Relaxed surfaces of MgIr2Be2 (P4/mbm)

Miller indices refer to the conventional cell with roughly a = 6.2 Å, c = 2.9 Å. A slab's termination, or an adsorbate's site, needn't be the most stable one. Unless it was free, the lattice is the bulk crystal's, which may come from another functional.

A (210) slab (32 Be, 32 Ir and 16 Mg atoms), relaxed in r2SCAN:
80
Lattice="2.9051 0 0 0 28.4351 0 0 0 25.6941" pbc="T T F"
Mg 0 27.442 7.253
Be 0 24.392 7.547
Be 0 6.671 7.625
Be 0 21.074 7.555
Be 0 10.108 7.663
Ir 1.453 8.408 8.263
Mg 0 17.269 8.256
Ir 1.453 22.779 8.259
Mg 0 2.861 8.436
Ir 1.453 19.674 8.624
Ir 1.453 5.286 8.732
Ir 1.453 14.926 8.734
Ir 1.453 25.703 8.782
Ir 1.453 0.506 8.875
Ir 1.453 11.296 9.003
Be 0 13.176 9.348
Be 0 9.565 9.687
Be 0 23.958 9.653
Be 0 27.423 9.759
Mg 0 7.067 10.116
Mg 0 21.404 10.072
Be 0 15.286 10.341
Be 0 18.941 10.274
Be 0 4.618 10.414
Be 0 1.07 10.5
Ir 1.453 17.166 10.667
Ir 1.453 2.87 10.884
Mg 0 11.401 11.324
Ir 1.453 13.67 11.333
Mg 0 25.643 11.447
Ir 1.453 8.986 11.479
Ir 1.453 23.288 11.466
Ir 1.453 27.956 11.616
Ir 1.453 19.873 11.931
Ir 1.453 5.611 12.039
Be 0 18.085 12.303
Be 0 3.857 12.528
Be 0 7.442 12.538
Be 0 21.692 12.498
Mg 0 15.622 12.743
Mg 0 1.439 12.951
Be 0 9.619 13.156
Be 0 13.204 13.166
Be 0 23.804 13.196
Be 0 27.411 13.391
Ir 1.453 11.45 13.655
Ir 1.453 25.624 13.763
Ir 1.453 17.54 14.078
Ir 1.453 8.075 14.215
Mg 0 19.853 14.247
Ir 1.453 22.208 14.228
Ir 1.453 3.391 14.361
Mg 0 5.661 14.37
Ir 1.453 14.191 14.81
Ir 1.453 28.33 15.027
Be 0 15.991 15.194
Be 0 12.444 15.28
Be 0 1.775 15.353
Be 0 26.555 15.42
Mg 0 9.994 15.578
Mg 0 24.092 15.622
Be 0 18.074 15.936
Be 0 7.496 16.007
Be 0 21.538 16.041
Be 0 3.885 16.346
Ir 1.453 5.765 16.691
Ir 1.453 16.555 16.819
Ir 1.453 19.793 16.912
Ir 1.453 2.135 16.96
Ir 1.453 11.775 16.962
Ir 1.453 25.822 17.07
Mg 0 14.2 17.258
Ir 1.453 8.653 17.431
Ir 1.453 22.717 17.436
Mg 0 28.228 17.438
Be 0 6.953 18.031
Be 0 10.39 18.07
Be 0 21.104 18.147
Be 0 24.422 18.139
Mg 0 18.054 18.441

A (210) slab (16 Be, 16 Ir and 8 Mg atoms), relaxed in r2SCAN with the first 15 atoms held:
40
Lattice="2.9051 0 0 0 14.2176 0 0 0 25.34" pbc="T T F"
Ir 1.453 2.868 10.959
Ir 1.453 8.996 11.449
Mg 0 11.374 11.425
Ir 1.453 13.752 11.401
Ir 1.453 5.663 11.891
Be 0 3.911 12.487
Be 0 7.468 12.493
Mg 0 1.422 12.847
Be 0 9.593 13.201
Be 0 13.15 13.207
Ir 1.453 11.398 13.803
Ir 1.453 8.065 14.245
Ir 1.453 3.309 14.293
Mg 0 5.687 14.269
Ir 1.453 14.194 14.735
Mg 0 13.099 7.174
Be 0 10.073 7.531
Be 0 6.72 7.57
Ir 1.453 8.455 8.235
Mg 0 2.878 8.374
Ir 1.453 5.31 8.65
Ir 1.453 0.495 8.714
Ir 1.453 11.384 8.762
Be 0 9.646 9.636
Be 0 13.17 9.64
Mg 0 7.095 10.054
Be 0 1.095 10.347
Be 0 4.603 10.326
Be 0 1.75 15.294
Be 0 12.437 15.367
Mg 0 9.949 15.649
Be 0 7.447 16.006
Be 0 3.874 16.224
Ir 1.453 5.702 16.617
Ir 1.453 2.179 16.899
Ir 1.453 11.706 17.048
Mg 0 14.083 17.331
Ir 1.453 8.555 17.466
Be 0 6.839 18.008
Be 0 10.288 18.132

A (110) slab (12 Be, 12 Ir and 6 Mg atoms), relaxed in r2SCAN with the first 12 atoms held:
30
Lattice="2.9051 0 0 0 8.992 0 0 0 27.4543" pbc="T T F"
Be 0 6.744 11.302
Ir 1.453 2.248 11.656
Mg 0 0 12.431
Mg 0 4.496 12.431
Ir 1.453 6.744 13.205
Be 0 2.248 13.559
Ir 1.453 0.775 14.679
Ir 1.453 3.721 14.679
Be 0 5.624 14.679
Be 0 7.864 14.679
Be 0 2.248 15.798
Ir 1.453 6.744 16.152
Ir 1.453 6.744 7.466
Mg 0 0.094 7.792
Mg 0 4.402 7.792
Ir 1.453 2.248 8.768
Be 0 6.744 9.116
Be 0 1.137 10.146
Be 0 3.359 10.146
Ir 1.453 5.236 10.217
Ir 1.453 8.252 10.217
Mg 0 0.068 16.948
Mg 0 4.428 16.948
Be 0 6.744 17.964
Ir 1.453 2.248 18.146
Ir 1.453 5.283 19.051
Ir 1.453 8.205 19.051
Be 0 0.97 19.378
Be 0 3.526 19.378
Be 0 6.744 20.088

A (100) slab (16 Be, 16 Ir and 8 Mg atoms), relaxed in r2SCAN:
40
Lattice="5.8101 0 0 0 6.3583 0 0 0 27.0366" pbc="T T F"
Mg 0 0.312 7.252
Be 2.905 3.972 7.943
Be 0 3.898 7.961
Ir 1.478 2.243 8.415
Ir 4.333 2.243 8.415
Ir 1.443 5.322 9.152
Ir 4.367 5.322 9.152
Be 2.905 0.752 9.429
Be 0 0.838 9.596
Mg 0 3.21 10.377
Mg 2.905 3.196 10.392
Be 0 5.56 11.064
Be 2.905 5.575 11.058
Ir 1.459 1.003 11.41
Ir 4.351 1.003 11.41
Ir 1.454 4.254 12.495
Ir 4.356 4.254 12.495
Be 0 2.39 12.721
Be 2.905 2.394 12.73
Mg 0 0.003 13.514
Mg 2.905 6.356 13.523
Be 0 3.965 14.306
Be 2.905 3.969 14.315
Ir 1.451 2.105 14.542
Ir 4.359 2.105 14.542
Ir 1.446 5.355 15.627
Ir 4.364 5.355 15.627
Be 0 0.783 15.978
Be 2.905 0.798 15.972
Mg 0 3.162 16.644
Mg 2.905 3.148 16.66
Be 2.905 5.521 17.441
Be 0 5.606 17.607
Ir 1.462 1.036 17.885
Ir 4.349 1.036 17.885
Ir 1.427 4.116 18.621
Ir 4.383 4.116 18.621
Be 0 2.386 19.094
Be 2.905 2.46 19.076
Mg 2.905 6.046 19.784

A (310) slab (24 Be, 24 Ir and 12 Mg atoms), relaxed in r2SCAN with the first 27 atoms held:
60
Lattice="2.9051 0 0 0 20.1067 0 0 0 26.8886" pbc="T T F"
Be 0 6.028 11.181
Ir 1.453 16.398 11.339
Ir 1.453 19.76 11.374
Mg 0 2.011 11.686
Be 0 9.549 11.69
Mg 0 12.064 11.686
Be 0 14.579 11.682
Ir 1.453 4.368 11.998
Ir 1.453 7.73 12.032
Be 0 18.1 12.191
Be 0 20.103 13.192
Ir 1.453 10.366 13.35
Ir 1.453 13.728 13.384
Be 0 3.517 13.7
Mg 0 6.032 13.697
Be 0 8.547 13.693
Mg 0 16.085 13.697
Ir 1.453 1.698 14.043
Ir 1.453 18.442 14.009
Be 0 12.068 14.201
Be 0 14.071 15.203
Ir 1.453 4.334 15.361
Ir 1.453 7.696 15.395
Mg 0 0 15.707
Be 0 2.515 15.703
Mg 0 10.053 15.707
Be 0 17.591 15.711
Be 0 18.168 7.177
Mg 0 14.429 7.371
Ir 1.453 12.139 7.63
Be 0 1.402 7.789
Be 0 10.474 8.122
Ir 1.453 16.644 8.077
Ir 1.453 19.748 8.104
Ir 1.453 2.327 9.326
Be 0 12.197 9.293
Ir 1.453 5.7 9.534
Mg 0 8.01 9.528
Be 0 15.687 9.632
Be 0 0.532 9.71
Mg 0 18.14 9.723
Ir 1.453 13.906 9.924
Be 0 4.016 10.048
Ir 1.453 10.309 9.956
Ir 1.453 12.452 16.027
Be 0 5.968 16.181
Ir 1.453 15.772 16.264
Be 0 7.907 17.189
Ir 1.453 1.59 17.291
Ir 1.453 18.554 17.303
Be 0 11.393 17.665
Be 0 16.866 17.717
Mg 0 3.905 17.933
Ir 1.453 6.252 17.874
Mg 0 14.072 17.864
Be 0 0.076 18.21
Ir 1.453 9.416 18.235
Ir 1.453 12.173 19.117
Mg 0 7.562 19.645
Be 0 10.529 19.639
